Relaxed structures from a DFT study of a (001) superlattice of rutile TiO2 and ZrO2; 3 and 3 cation planes in turn, stress-free

They can include metastable forms, forms that only their symmetry keeps from distorting, and reference structures, such as a clean host or a free molecule. Many lattices were held, and may come from another functional. Learned potentials proposed many of the starting structures, and made any amorphous part.

A crystal, started in the rutile structure (TiZrO4), relaxed in PBEsol with the lattice free:
{"group": "Amm2", "cell": {"a": 9.295, "b": 6.655, "c": 6.733}, "sites": [["O", "2b", 0.5, 0, 0.19], ["O", "2b", 0.5, 0, 0.809], ["O", "4c", 0.1799, 0, 0.1899], ["O", "4c", 0.1815, 0, 0.8106], ["O", "4d", 0, 0.1934, 0.5049], ["O", "8f", 0.3482, 0.1992, 0.5037], ["Ti", "2b", 0.5, 0, 0.5313], ["Ti", "4c", 0.3419, 0, 0.0144], ["Zr", "2a", 0, 0, 0.9878], ["Zr", "4c", 0.1769, 0, 0.5013]]}

A crystal, started in the rutile structure (TiZrO4), relaxed in r2SCAN+rVV10 with the lattice free:
{"group": "Amm2", "cell": {"a": 9.336, "b": 6.651, "c": 6.721}, "sites": [["O", "2b", 0.5, 0, 0.1914], ["O", "2b", 0.5, 0, 0.8082], ["O", "4c", 0.1805, 0, 0.1902], ["O", "4c", 0.1815, 0, 0.8114], ["O", "4d", 0, 0.1932, 0.5048], ["O", "8f", 0.3483, 0.1995, 0.5035], ["Ti", "2b", 0.5, 0, 0.5281], ["Ti", "4c", 0.3424, 0, 0.0134], ["Zr", "2a", 0, 0, 0.99], ["Zr", "4c", 0.177, 0, 0.5018]]}

A crystal, started in the rutile structure (TiZrO4), relaxed in LDA with the lattice free:
{"group": "Amm2", "cell": {"a": 9.241, "b": 6.603, "c": 6.658}, "sites": [["O", "2b", 0.5, 0, 0.1939], ["O", "2b", 0.5, 0, 0.809], ["O", "4c", 0.1799, 0, 0.1904], ["O", "4c", 0.1824, 0, 0.8115], ["O", "4d", 0, 0.1932, 0.5063], ["O", "8f", 0.3485, 0.1999, 0.5036], ["Ti", "2b", 0.5, 0, 0.5247], ["Ti", "4c", 0.3427, 0, 0.0124], ["Zr", "2a", 0, 0, 0.9896], ["Zr", "4c", 0.177, 0, 0.5013]]}
